Relaxed structures from a DFT study of N in place of O at the 180° domain wall on (010) in polar orthorhombic (Pca21) ZrO2

They can include metastable forms and reference structures, such as a clean host or a free molecule. Learned potentials proposed many of the starting structures, and made any amorphous part.

The defect with the wall at one place (NO111Zr56, charge -1), relaxed in r2SCAN+rVV10:
168
Lattice="5.0826 5.2714 0 -5.0826 5.2714 0 0.0007 0.0002 35.3542" pbc="T T T"
O -1.291 1.376 0.226
O -3.832 6.527 0.227
O 1.25 6.527 0.227
O -1.291 6.647 0.226
Zr 0.012 2.81 1.164
Zr -2.53 5.095 1.165
Zr 2.553 5.095 1.165
Zr 0.012 8.081 1.164
O -3.175 3.307 2.135
O 1.907 3.307 2.135
O -0.633 4.6 2.135
O -0.633 9.871 2.135
O -0.623 1.962 2.905
O -3.164 5.946 2.905
O 1.919 5.946 2.905
O -0.623 7.233 2.905
Zr 0.034 0.17 3.875
Zr 0.034 5.442 3.875
Zr -2.507 7.739 3.875
Zr 2.576 7.739 3.876
O -1.231 3.874 4.836
O -3.772 4.038 4.836
O 1.31 4.038 4.836
O -1.231 9.145 4.836
O 1.306 1.401 5.248
O -1.235 6.51 5.248
O 3.847 6.511 5.248
O 1.306 6.673 5.248
Zr 0.035 2.809 6.224
Zr -2.507 5.105 6.225
Zr 2.576 5.104 6.225
Zr 0.035 8.08 6.224
O -3.164 3.312 7.18
O 1.918 3.312 7.18
O -0.623 4.603 7.18
O -0.622 9.875 7.18
O -0.641 1.967 7.949
O -3.182 5.95 7.949
O 1.901 5.95 7.949
O -0.641 7.238 7.949
Zr 0.006 0.181 8.935
Zr 0.006 5.451 8.934
Zr -2.536 7.738 8.935
Zr 2.547 7.738 8.935
O 1.243 3.898 9.859
O -1.299 4.022 9.858
O 3.784 4.022 9.858
O 1.243 9.169 9.858
O 1.272 1.38 10.3
O -1.268 6.54 10.3
O 3.814 6.54 10.301
O 1.272 6.651 10.3
Zr -0.026 2.819 11.267
Zr -2.565 5.102 11.266
Zr 2.515 5.104 11.267
Zr -0.024 8.089 11.264
O -1.921 3.312 12.213
O 3.166 3.315 12.21
O 0.621 4.611 12.211
O 0.624 9.88 12.21
O 0.625 1.965 12.976
O -1.914 5.961 12.975
O 3.164 5.959 12.979
O 0.625 7.237 12.978
Zr -0.037 0.174 13.972
Zr -0.035 5.451 13.979
Zr -2.574 7.748 13.973
Zr 2.5 7.749 13.981
O 1.226 3.876 14.912
O -1.323 4.053 14.915
O 3.766 4.051 14.918
O 1.218 9.146 14.925
O -1.299 1.412 15.323
O -3.839 6.507 15.311
O 1.24 6.514 15.327
O -1.299 6.687 15.319
Zr -0.026 2.811 16.314
Zr -2.573 5.116 16.332
Zr 2.515 5.107 16.338
Zr -0.043 8.092 16.343
O -1.873 3.334 17.285
O 3.197 3.339 17.286
O -4.395 4.581 17.307
O 0.655 4.596 17.274
O 0.683 1.943 17.973
O -1.837 5.98 18.005
O 3.205 5.983 18.021
O 0.682 7.22 18.022
Zr -0.003 5.444 19.021
Zr 2.528 7.749 19.019
Zr 0.004 0.195 19.064
Zr -2.578 7.712 19.075
O 1.257 3.918 19.968
O -1.284 4.032 19.975
O 3.799 4.036 20.02
O 1.251 9.119 20.006
O -1.324 1.405 20.394
N -3.83 6.525 20.395
O 1.256 6.511 20.399
O -1.244 6.663 20.391
Zr 0.013 2.774 21.336
Zr -2.572 5.136 21.331
Zr 2.529 5.106 21.362
Zr -0.003 8.073 21.372
O -1.877 3.304 22.367
O 0.694 4.561 22.369
O -1.866 8.589 22.371
O 0.671 9.827 22.395
O 0.642 1.95 23.131
O 3.205 5.942 23.102
O -1.876 5.954 23.096
O 0.665 7.2 23.099
Zr 2.522 7.742 24.044
Zr -0.025 0.161 24.068
Zr -0.029 5.422 24.052
Zr -2.574 7.729 24.058
O 1.247 3.854 25.075
O -1.293 4.037 25.073
O 3.787 4.033 25.07
O 1.249 9.123 25.074
O -1.313 1.404 25.466
O -3.85 6.485 25.474
O 1.224 6.48 25.46
O -1.313 6.674 25.46
Zr -0.027 2.788 26.416
Zr -2.566 5.098 26.419
Zr 2.513 5.103 26.413
Zr -0.026 8.057 26.412
O -1.872 3.325 27.438
O 0.667 4.563 27.438
O -1.874 8.596 27.435
O 0.668 9.834 27.437
O 0.653 1.937 28.156
O -1.887 5.955 28.155
O 3.195 5.954 28.154
O 0.656 7.207 28.152
Zr -0.036 0.157 29.122
Zr -0.036 5.429 29.123
Zr -2.578 7.736 29.122
Zr 2.505 7.734 29.123
O 1.234 3.858 30.122
O -1.308 4.037 30.121
O 3.774 4.037 30.121
O 1.233 9.129 30.121
O -1.32 1.401 30.521
O -3.862 6.493 30.52
O 1.221 6.494 30.52
O -1.32 6.673 30.52
Zr -0.041 2.797 31.478
Zr -2.582 5.1 31.479
Zr 2.501 5.099 31.479
Zr -0.041 8.069 31.478
O -1.919 3.309 32.463
O 3.164 3.309 32.463
O 0.622 4.589 32.463
O 0.622 9.861 32.463
O 0.629 1.96 33.228
O -1.913 5.94 33.228
O 3.17 5.94 33.228
O 0.629 7.231 33.228
Zr -0.019 0.172 34.188
Zr -0.019 5.444 34.188
Zr -2.561 7.729 34.189
Zr 2.522 7.729 34.189
O -1.261 3.894 35.14
O -3.802 4.009 35.139
O 1.281 4.009 35.139
O -1.261 9.165 35.14

The defect with the wall at one place (NO111Zr56, charge -1), relaxed in r2SCAN+rVV10:
168
Lattice="5.0826 5.2714 0 -5.0826 5.2714 0 0.0007 0.0002 35.3542" pbc="T T T"
O -1.212 1.368 0.209
O -3.753 6.529 0.209
O 1.33 6.529 0.209
O -1.211 6.64 0.21
Zr 0.085 2.807 1.176
Zr -2.454 5.089 1.176
Zr 2.627 5.09 1.173
Zr 0.087 8.077 1.176
O -3.102 3.298 2.121
O 1.979 3.3 2.12
O -0.56 4.596 2.122
O -0.564 9.865 2.12
O -0.566 1.948 2.884
O -3.105 5.944 2.885
O 1.978 5.942 2.887
O -0.561 7.221 2.888
Zr 0.094 0.16 3.883
Zr 0.103 5.431 3.89
Zr -2.443 7.735 3.882
Zr 2.637 7.729 3.888
O -1.157 3.854 4.825
O -3.706 4.033 4.821
O 1.384 4.034 4.835
O -1.164 9.129 4.827
O -1.181 6.496 5.232
O 3.902 6.492 5.228
O -3.724 6.673 5.221
O 1.362 6.666 5.236
Zr 0.093 2.792 6.242
Zr -2.454 5.098 6.223
Zr 0.088 8.072 6.248
Zr 2.646 5.087 6.253
O -3.135 3.312 7.184
O 1.916 3.327 7.216
O -0.607 4.574 7.194
O -0.595 9.841 7.195
O -0.642 1.929 7.915
O -3.163 5.965 7.881
O 1.921 5.959 7.932
O -0.602 7.196 7.93
Zr 0.075 5.43 8.928
Zr 2.607 7.735 8.931
Zr 0.097 0.195 8.985
Zr -2.484 7.712 8.973
O -1.195 3.875 9.885
O -3.736 3.99 9.878
O 1.353 4.06 9.915
O -1.196 9.143 9.929
O -1.155 6.503 10.303
O 3.847 6.515 10.3
N -3.732 6.654 10.304
O 1.346 6.668 10.308
Zr 0.093 2.772 11.241
Zr -2.493 5.134 11.245
Zr 2.607 5.105 11.282
Zr 0.075 8.073 11.271
O -3.172 3.345 12.278
O 1.933 3.351 12.304
O -0.601 4.603 12.276
O -0.612 9.861 12.28
O -0.602 1.952 13.005
O -3.12 5.957 13.04
O 1.94 5.979 13.007
O -0.601 7.236 13.011
Zr 0.095 0.177 13.967
Zr 0.082 5.437 13.953
Zr -2.453 7.747 13.977
Zr 2.633 7.757 13.961
O -1.185 3.87 14.981
O -3.725 4.053 14.984
O 1.355 4.056 14.983
O -1.182 9.145 14.979
O -1.165 1.233 15.369
O 1.372 1.422 15.383
O -1.165 6.503 15.375
O 1.38 6.699 15.369
Zr 0.088 2.809 16.327
Zr -2.452 5.118 16.326
Zr 2.63 5.121 16.321
Zr 0.092 8.076 16.323
O -3.145 3.343 17.347
O 1.936 3.344 17.346
O -0.606 4.582 17.347
O -0.605 9.854 17.344
O -0.592 1.952 18.063
O -3.131 5.97 18.064
O 1.949 5.971 18.061
O -0.59 7.225 18.063
Zr 0.099 0.171 19.031
Zr 0.099 5.444 19.032
Zr 2.64 7.75 19.032
Zr -2.442 7.751 19.031
O -1.17 3.871 20.03
O -3.712 4.05 20.03
O 1.371 4.05 20.03
O -1.17 9.142 20.03
O -1.158 1.235 20.429
O -1.158 6.507 20.429
O -3.699 6.686 20.429
O 1.383 6.685 20.429
Zr 0.104 2.808 21.388
Zr -2.438 5.111 21.387
Zr 2.645 5.11 21.387
Zr 0.104 8.08 21.388
O -3.1 3.318 22.372
O 1.982 3.318 22.372
O -0.56 4.599 22.372
O -0.56 9.87 22.372
O -0.566 1.968 23.136
O -3.108 5.948 23.136
O 1.975 5.948 23.136
O -0.566 7.24 23.137
Zr 0.082 0.179 24.098
Zr 0.082 5.451 24.098
Zr -2.459 7.736 24.097
Zr 2.623 7.736 24.097
O -3.76 3.899 25.048
O 1.323 3.899 25.048
O -1.218 4.014 25.049
O 3.865 4.014 25.049
O -1.189 1.261 25.489
O -1.189 6.532 25.489
O -3.73 6.652 25.489
O 1.353 6.652 25.489
Zr 0.051 2.813 26.428
Zr -2.491 5.098 26.428
Zr 2.592 5.098 26.428
Zr 0.051 8.085 26.428
O -1.846 3.309 27.399
O -4.386 4.601 27.399
O 0.696 4.601 27.399
O -1.846 8.58 27.399
O 0.685 1.962 28.168
O -1.856 5.947 28.168
O 3.227 5.947 28.168
O 0.685 7.233 28.168
Zr 0.027 0.169 29.139
Zr 0.028 5.441 29.139
Zr -2.514 7.738 29.138
Zr 2.569 7.738 29.138
O 1.293 3.871 30.099
O -1.248 4.035 30.1
O 3.835 4.035 30.1
O 1.293 9.142 30.1
O -1.244 1.398 30.511
O -3.785 6.507 30.512
O 1.298 6.507 30.512
O -1.244 6.669 30.512
Zr 0.027 2.804 31.488
Zr -2.514 5.1 31.487
Zr 2.568 5.1 31.488
Zr 0.027 8.075 31.488
O -1.857 3.306 32.443
O -4.397 4.597 32.444
O 0.685 4.597 32.443
O -1.857 8.577 32.443
O 0.702 1.959 33.213
O -1.839 5.942 33.213
O 3.244 5.942 33.212
O 0.702 7.231 33.213
Zr 0.056 0.171 34.199
Zr 0.055 5.442 34.198
Zr -2.486 7.728 34.198
Zr 2.597 7.729 34.197
O -1.181 3.887 35.122
O -3.722 4.011 35.123
O 1.36 4.011 35.122
O -1.181 9.158 35.122

The defect with the wall at one place (NO111Zr56, charge -1), relaxed in r2SCAN+rVV10:
168
Lattice="5.0826 5.2714 0 -5.0826 5.2714 0 0.0007 0.0002 35.3542" pbc="T T T"
O -1.278 1.378 0.219
O -3.82 6.533 0.22
O 1.263 6.533 0.22
O -1.278 6.649 0.219
Zr 0.023 2.814 1.171
Zr -2.519 5.098 1.172
Zr 2.564 5.098 1.172
Zr 0.023 8.086 1.171
O -3.163 3.309 2.129
O 1.92 3.309 2.129
O -0.621 4.605 2.129
O -0.621 9.877 2.128
O -0.617 1.963 2.898
O -3.157 5.952 2.898
O 1.925 5.952 2.898
O -0.617 7.235 2.898
Zr 0.042 0.173 3.882
Zr 0.042 5.444 3.882
Zr -2.499 7.744 3.883
Zr 2.584 7.743 3.882
O -1.218 3.875 4.831
O -3.76 4.042 4.83
O 1.322 4.043 4.83
O -1.219 9.148 4.829
O 1.31 1.404 5.241
O -1.23 6.515 5.241
O 3.852 6.515 5.242
O 1.311 6.676 5.242
Zr 0.044 2.813 6.234
Zr -2.496 5.106 6.232
Zr 2.584 5.108 6.232
Zr 0.044 8.085 6.23
O -3.157 3.314 7.178
O 1.93 3.313 7.172
O -0.611 4.609 7.174
O -0.614 9.88 7.172
O -0.639 1.968 7.946
O -3.179 5.956 7.939
O 1.905 5.956 7.945
O -0.636 7.239 7.941
Zr 0.011 0.182 8.939
Zr 0.013 5.458 8.944
Zr -2.526 7.74 8.939
Zr 2.547 7.74 8.947
O 1.25 3.9 9.846
O -1.298 4.028 9.849
O 3.792 4.025 9.85
O 1.244 9.174 9.858
O 1.278 1.378 10.287
O -1.265 6.546 10.294
O 3.818 6.541 10.3
O 1.273 6.657 10.301
Zr -0.015 2.82 11.255
Zr -2.559 5.105 11.273
Zr 2.526 5.094 11.281
Zr -0.027 8.104 11.283
O -1.905 3.312 12.204
O 3.168 3.316 12.204
O -4.427 4.603 12.226
O 0.625 4.617 12.193
O 0.635 1.965 12.944
O -1.878 5.959 12.973
O 3.16 5.961 12.991
O 0.641 7.239 12.99
Zr -0.005 0.2 14.009
Zr -0.012 5.449 13.965
Zr -2.587 7.709 14.02
Zr 2.519 7.745 13.964
O 1.25 3.924 14.904
O -1.289 4.025 14.911
O 1.245 9.126 14.942
O 3.793 4.03 14.957
O -1.328 1.401 15.341
N -3.835 6.529 15.342
O 1.252 6.516 15.346
O -1.249 6.659 15.339
Zr 0.008 2.776 16.276
Zr -2.576 5.135 16.271
Zr 2.523 5.105 16.303
Zr -0.008 8.076 16.312
O -1.887 3.304 17.305
O 0.685 4.564 17.307
O -1.875 8.589 17.31
O 0.662 9.829 17.333
O 3.195 5.941 18.045
O -1.886 5.953 18.038
O 0.655 7.203 18.041
O 0.632 1.952 18.073
Zr -0.031 0.162 19.007
Zr -0.035 5.423 18.992
Zr -2.58 7.73 18.998
Zr 2.516 7.742 18.985
O 1.242 3.855 20.015
O -1.298 4.038 20.013
O 3.782 4.034 20.011
O 1.244 9.124 20.015
O -1.318 1.406 20.406
O -3.855 6.485 20.414
O 1.219 6.48 20.4
O -1.319 6.676 20.4
Zr -0.03 2.789 21.357
Zr -2.57 5.099 21.359
Zr 2.509 5.104 21.354
Zr -0.03 8.058 21.352
O -1.87 3.329 22.381
O 3.211 3.329 22.379
O 0.669 4.562 22.381
O 0.67 9.832 22.38
O 0.653 1.936 23.093
O -1.887 5.958 23.092
O 3.195 5.957 23.092
O 0.656 7.206 23.09
Zr -0.041 0.156 24.061
Zr -0.04 5.428 24.063
Zr -2.582 7.739 24.061
Zr 2.5 7.737 24.063
O 1.23 3.853 25.07
O -1.312 4.044 25.07
O 3.771 4.043 25.07
O 1.23 9.124 25.07
O -1.324 1.41 25.456
O -3.865 6.486 25.456
O 1.217 6.486 25.456
O -1.324 6.682 25.456
Zr -0.04 2.793 26.423
Zr -2.581 5.105 26.424
Zr 2.502 5.105 26.424
Zr -0.04 8.064 26.423
O -1.884 3.329 27.432
O 3.199 3.329 27.432
O 0.657 4.57 27.432
O 0.657 9.841 27.432
O 0.654 1.939 28.147
O -1.888 5.962 28.147
O 3.195 5.962 28.147
O 0.654 7.21 28.147
Zr -0.038 0.162 29.13
Zr -0.038 5.433 29.13
Zr -2.58 7.74 29.131
Zr 2.503 7.74 29.131
O 1.229 3.861 30.115
O -1.313 4.042 30.115
O 3.77 4.042 30.115
O 1.229 9.133 30.115
O -1.317 1.405 30.513
O -3.858 6.499 30.514
O 1.224 6.499 30.514
O -1.317 6.676 30.514
Zr -0.041 2.802 31.486
Zr -2.582 5.103 31.486
Zr 2.501 5.103 31.486
Zr -0.041 8.074 31.486
O -1.918 3.311 32.457
O 3.165 3.311 32.457
O 0.623 4.595 32.456
O 0.623 9.867 32.456
O 0.638 1.962 33.221
O -1.904 5.946 33.221
O 3.179 5.946 33.221
O 0.638 7.234 33.221
Zr -0.01 0.176 34.196
Zr -0.01 5.448 34.196
Zr -2.551 7.733 34.196
Zr 2.531 7.733 34.196
O -1.248 3.896 35.133
O -3.789 4.015 35.132
O 1.294 4.015 35.132
O -1.248 9.167 35.133

The defect with the wall at one place (NO111Zr56, charge -1), relaxed in r2SCAN+rVV10:
168
Lattice="5.0826 5.2714 0 -5.0826 5.2714 0 0.0007 0.0002 35.3542" pbc="T T T"
O -1.273 1.375 0.219
O -3.814 6.531 0.219
O 1.268 6.53 0.219
O -1.273 6.646 0.219
Zr 0.029 2.811 1.171
Zr -2.513 5.095 1.171
Zr 2.57 5.095 1.171
Zr 0.029 8.082 1.171
O -3.159 3.306 2.131
O 1.924 3.306 2.131
O -0.618 4.599 2.131
O -0.617 9.871 2.131
O -0.61 1.957 2.895
O -3.151 5.949 2.896
O 1.931 5.949 2.895
O -0.61 7.228 2.896
Zr 0.055 0.166 3.881
Zr 0.054 5.437 3.881
Zr -2.487 7.74 3.881
Zr 2.596 7.74 3.881
O -1.205 3.864 4.837
O -3.746 4.042 4.837
O 1.336 4.042 4.836
O -1.205 9.136 4.837
O 1.323 1.406 5.237
O -1.218 6.5 5.237
O 3.864 6.5 5.236
O 1.323 6.677 5.237
Zr 0.053 2.801 6.236
Zr -2.487 5.104 6.237
Zr 2.594 5.106 6.235
Zr 0.054 8.072 6.236
O -3.173 3.323 7.202
O 1.908 3.325 7.2
O -0.63 4.582 7.202
O -0.635 9.852 7.2
O -0.649 1.935 7.919
O -3.188 5.969 7.92
O 1.895 5.968 7.923
O -0.645 7.208 7.923
Zr 0.043 0.164 8.941
Zr 0.05 5.435 8.947
Zr -2.495 7.745 8.94
Zr 2.586 7.74 8.947
O -1.204 3.859 9.883
O -3.751 4.044 9.883
O 1.338 4.045 9.89
O -1.21 9.133 9.885
O 1.314 1.407 10.277
O -1.226 6.507 10.289
O 3.857 6.503 10.286
O 1.317 6.674 10.294
Zr 0.055 2.806 11.298
Zr -2.494 5.104 11.282
Zr 2.604 5.093 11.308
Zr 0.048 8.085 11.305
O -3.158 3.313 12.233
O 1.901 3.321 12.25
O -0.622 4.6 12.231
O -0.614 9.866 12.233
O -0.666 1.957 12.991
O -3.185 5.966 12.955
O 1.899 5.958 13.005
O -0.629 7.223 13.006
Zr 0.041 0.216 14.038
Zr 0.022 5.451 13.986
Zr -2.539 7.72 14.032
Zr 2.554 7.735 13.993
O 1.268 3.95 14.924
O -1.281 4.016 14.912
O 1.26 9.154 14.925
O 3.811 4.022 14.956
N 1.289 1.38 15.366
O -1.211 6.538 15.376
O 3.792 6.548 15.369
O 1.289 6.65 15.376
Zr 0.011 2.796 16.282
Zr -2.573 5.142 16.278
Zr 2.529 5.099 16.312
Zr -0.001 8.092 16.313
O -1.928 3.297 17.288
O 3.188 3.312 17.302
O 0.659 4.59 17.304
O 0.629 9.859 17.31
O 0.601 1.974 18.095
O -1.922 5.945 18.065
O 3.162 5.937 18.072
O 0.618 7.229 18.066
Zr -0.042 0.175 19.013
Zr -0.044 5.437 19.002
Zr -2.59 7.735 19.006
Zr 2.504 7.746 18.99
O 1.235 3.869 20.016
O -1.305 4.039 20.011
O 3.775 4.036 20.012
O 1.236 9.14 20.01
O -1.323 1.409 20.415
O -3.861 6.498 20.422
O 1.215 6.495 20.41
O -1.324 6.68 20.41
Zr -0.036 2.797 21.359
Zr -2.576 5.106 21.359
Zr 2.504 5.11 21.356
Zr -0.035 8.067 21.354
O -1.881 3.334 22.38
O 3.202 3.334 22.379
O 0.659 4.57 22.381
O 0.661 9.841 22.379
O 0.643 1.944 23.098
O -1.896 5.961 23.096
O 3.186 5.96 23.096
O 0.646 7.215 23.094
Zr -0.046 0.162 24.064
Zr -0.046 5.435 24.065
Zr -2.587 7.743 24.063
Zr 2.495 7.741 24.065
O 1.226 3.858 25.07
O -1.316 4.047 25.07
O 3.767 4.047 25.07
O 1.226 9.129 25.07
O -1.328 1.414 25.458
O -3.869 6.491 25.458
O 1.214 6.491 25.458
O -1.328 6.686 25.458
Zr -0.043 2.796 26.424
Zr -2.584 5.109 26.424
Zr 2.499 5.109 26.425
Zr -0.043 8.068 26.425
O -1.888 3.332 27.432
O 3.195 3.332 27.432
O 0.654 4.573 27.432
O 0.654 9.845 27.432
O 0.651 1.942 28.148
O -1.89 5.963 28.148
O 3.193 5.963 28.148
O 0.651 7.213 28.148
Zr -0.039 0.164 29.131
Zr -0.039 5.435 29.131
Zr -2.58 7.742 29.131
Zr 2.503 7.742 29.131
O 1.229 3.862 30.115
O -1.313 4.043 30.115
O 3.77 4.043 30.115
O 1.229 9.134 30.115
O -1.316 1.406 30.514
O -3.858 6.5 30.514
O 1.225 6.5 30.514
O -1.316 6.677 30.514
Zr -0.04 2.802 31.487
Zr -2.581 5.104 31.486
Zr 2.502 5.104 31.486
Zr -0.039 8.074 31.487
O -1.916 3.311 32.456
O 3.167 3.311 32.456
O 0.625 4.595 32.456
O 0.625 9.866 32.456
O 0.641 1.961 33.221
O -1.9 5.944 33.221
O 3.183 5.944 33.221
O 0.641 7.233 33.221
Zr -0.005 0.174 34.196
Zr -0.006 5.446 34.196
Zr -2.547 7.731 34.196
Zr 2.536 7.731 34.196
O -1.243 3.893 35.133
O -3.784 4.013 35.133
O 1.299 4.013 35.133
O -1.243 9.164 35.133

The defect with the wall at one place (NO111Zr56, charge -1), relaxed in r2SCAN+rVV10:
168
Lattice="5.0826 5.2714 0 -5.0826 5.2714 0 0.0007 0.0002 35.3542" pbc="T T T"
O -1.22 1.374 0.214
O -3.761 6.53 0.214
O 1.321 6.53 0.214
O -1.22 6.645 0.214
Zr 0.081 2.808 1.167
Zr -2.461 5.093 1.167
Zr 2.622 5.093 1.167
Zr 0.081 8.08 1.167
O -3.108 3.304 2.127
O 1.975 3.304 2.127
O -0.567 4.596 2.127
O -0.567 9.868 2.127
O -0.559 1.953 2.891
O -3.101 5.946 2.891
O 1.981 5.946 2.891
O -0.559 7.225 2.891
Zr 0.105 0.161 3.878
Zr 0.104 5.433 3.877
Zr -2.437 7.736 3.877
Zr 2.646 7.736 3.876
O -1.156 3.858 4.834
O -3.697 4.037 4.835
O 1.385 4.038 4.834
O -1.156 9.13 4.834
O -1.169 1.223 5.232
O -1.169 6.494 5.233
O -3.71 6.673 5.233
O 1.373 6.673 5.233
Zr 0.1 2.795 6.233
Zr -2.438 5.099 6.234
Zr 2.642 5.101 6.231
Zr 0.102 8.065 6.234
O -3.129 3.318 7.201
O 1.952 3.321 7.2
O -0.586 4.574 7.202
O -0.591 9.843 7.2
O -0.605 1.927 7.914
O -3.144 5.963 7.915
O 1.939 5.962 7.918
O -0.6 7.2 7.919
Zr 0.091 0.155 8.938
Zr 0.099 5.425 8.945
Zr -2.447 7.739 8.937
Zr 2.633 7.733 8.944
O -1.155 3.846 9.888
O -3.704 4.04 9.884
O 1.386 4.041 9.897
O -1.162 9.12 9.89
O -1.18 6.491 10.284
O 3.903 6.487 10.28
O -3.723 6.677 10.273
O 1.363 6.671 10.288
Zr 0.097 2.791 11.303
Zr -2.45 5.098 11.283
Zr 2.65 5.087 11.312
Zr 0.091 8.071 11.308
O -3.131 3.311 12.243
O 1.92 3.325 12.274
O -0.603 4.574 12.254
O -0.591 9.841 12.254
O -3.163 5.966 12.94
O -0.641 1.927 12.974
O 1.923 5.96 12.99
O -0.601 7.194 12.989
Zr 0.1 0.195 14.044
Zr 0.078 5.43 13.988
Zr -2.481 7.712 14.032
Zr 2.609 7.734 13.99
O -1.192 3.88 14.937
O -3.733 3.986 14.93
O 1.357 4.054 14.966
O -1.192 9.148 14.981
O -1.151 6.511 15.366
O 3.853 6.522 15.364
N -3.726 6.648 15.366
O 1.352 6.66 15.371
Zr 0.102 2.775 16.295
Zr -2.482 5.13 16.3
Zr 2.616 5.1 16.336
Zr 0.085 8.079 16.327
O -3.126 3.323 17.306
O 1.984 3.329 17.332
O -0.55 4.625 17.303
O -0.566 9.882 17.309
O -0.568 1.974 18.085
O -3.087 5.935 18.119
O 1.976 5.956 18.09
O -0.565 7.258 18.093
Zr 0.084 0.189 19.025
Zr 0.074 5.447 19.01
Zr -2.461 7.734 19.034
Zr 2.622 7.745 19.02
O -3.757 3.908 19.999
O 1.324 3.908 20
O -1.217 4.014 19.998
O 3.869 4.02 19.997
O -1.186 1.267 20.437
O -1.185 6.534 20.443
O 1.358 6.664 20.438
O -3.731 6.661 20.451
Zr 0.049 2.82 21.358
Zr -2.491 5.106 21.354
Zr 2.59 5.109 21.35
Zr 0.051 8.087 21.352
O -1.84 3.322 22.354
O -4.381 4.601 22.354
O 0.701 4.603 22.354
O -1.842 8.592 22.351
O 0.675 1.973 23.121
O -1.865 5.95 23.119
O 3.219 5.951 23.116
O 0.677 7.243 23.118
Zr 0.016 0.175 24.063
Zr 0.015 5.448 24.064
Zr -2.525 7.746 24.062
Zr 2.557 7.744 24.064
O 1.29 3.874 25.06
O -1.251 4.045 25.06
O 3.831 4.046 25.059
O 1.29 9.145 25.06
O -1.263 1.415 25.46
O -3.803 6.504 25.461
O 1.279 6.504 25.46
O -1.262 6.687 25.46
Zr 0.022 2.804 26.418
Zr -2.52 5.113 26.418
Zr 2.563 5.113 26.418
Zr 0.022 8.076 26.419
O -1.829 3.335 27.424
O -4.37 4.58 27.424
O 0.713 4.58 27.424
O -1.829 8.607 27.424
O 0.706 1.948 28.146
O -1.835 5.966 28.145
O 3.248 5.966 28.145
O 0.706 7.22 28.145
Zr 0.019 0.168 29.126
Zr 0.02 5.44 29.126
Zr -2.522 7.745 29.126
Zr 2.561 7.745 29.126
O 1.286 3.866 30.109
O -1.255 4.045 30.11
O 3.828 4.045 30.11
O 1.286 9.138 30.109
O -1.259 1.408 30.509
O -3.8 6.503 30.509
O 1.283 6.503 30.509
O -1.259 6.679 30.509
Zr 0.018 2.805 31.481
Zr -2.524 5.105 31.481
Zr 2.559 5.105 31.481
Zr 0.018 8.076 31.481
O -1.86 3.312 32.451
O -4.401 4.596 32.451
O 0.681 4.596 32.451
O -1.86 8.584 32.451
O 0.696 1.962 33.216
O -1.845 5.945 33.216
O 3.237 5.945 33.215
O 0.696 7.234 33.216
Zr 0.048 0.174 34.191
Zr 0.048 5.446 34.191
Zr -2.493 7.731 34.19
Zr 2.59 7.731 34.19
O -1.189 3.892 35.128
O -3.731 4.012 35.128
O 1.352 4.012 35.128
O -1.189 9.163 35.128
